Relaxed crystal structures

CaB2O4 (Pbcn), relaxed in PBEsol:
{"group": "Pbcn", "cell": {"a": 11.548, "b": 4.288, "c": 6.183}, "sites": [["Ca", "4c", 0, 0.277, 0.25], ["B", "8d", 0.1922, 0.8282, 0.1265], ["O", "8d", 0.0854, 0.7262, 0.0897], ["O", "8d", 0.2072, 0.152, 0.1504]]}

CaHg2O2 (C2/m), relaxed in r2SCAN:
{"group": "C2/m", "cell": {"a": 6.074, "b": 3.591, "c": 8.453, "beta": 85.63}, "sites": [["Ca", "2d", 0, 0.5, 0.5], ["Hg", "4i", 0.0689, 0, 0.1406], ["O", "4i", 0.1836, 0, 0.3592]]}

CaHg2O2 (C2/m), relaxed in r2SCAN:
{"group": "C2/m", "cell": {"a": 6.123, "b": 3.571, "c": 17.34, "beta": 96.68}, "sites": [["Ca", "2a", 0, 0, 0], ["Ca", "2d", 0, 0.5, 0.5], ["Hg", "4i", 0.5054, 0, 0.178], ["Hg", "4i", 0.6871, 0, 0.3198], ["O", "4i", 0.3531, 0, 0.0684], ["O", "4i", 0.8172, 0, 0.4317]]}

CaHg3O2 (C2/m), relaxed in r2SCAN:
{"group": "C2/m", "cell": {"a": 6.023, "b": 3.608, "c": 10.904, "beta": 75.87}, "sites": [["Ca", "2d", 0, 0.5, 0.5], ["Hg", "2a", 0, 0, 0], ["Hg", "4i", 0.1128, 0, 0.22], ["O", "4i", 0.2179, 0, 0.3862]]}

CaHg2O2 (C2/c), relaxed in r2SCAN:
{"group": "C2/c", "cell": {"a": 3.54, "b": 6.181, "c": 17.705, "beta": 103.09}, "sites": [["Ca", "4a", 0, 0, 0], ["Hg", "8f", 0.0334, 0.319, 0.179], ["O", "8f", 0.0848, 0.3319, 0.0682]]}
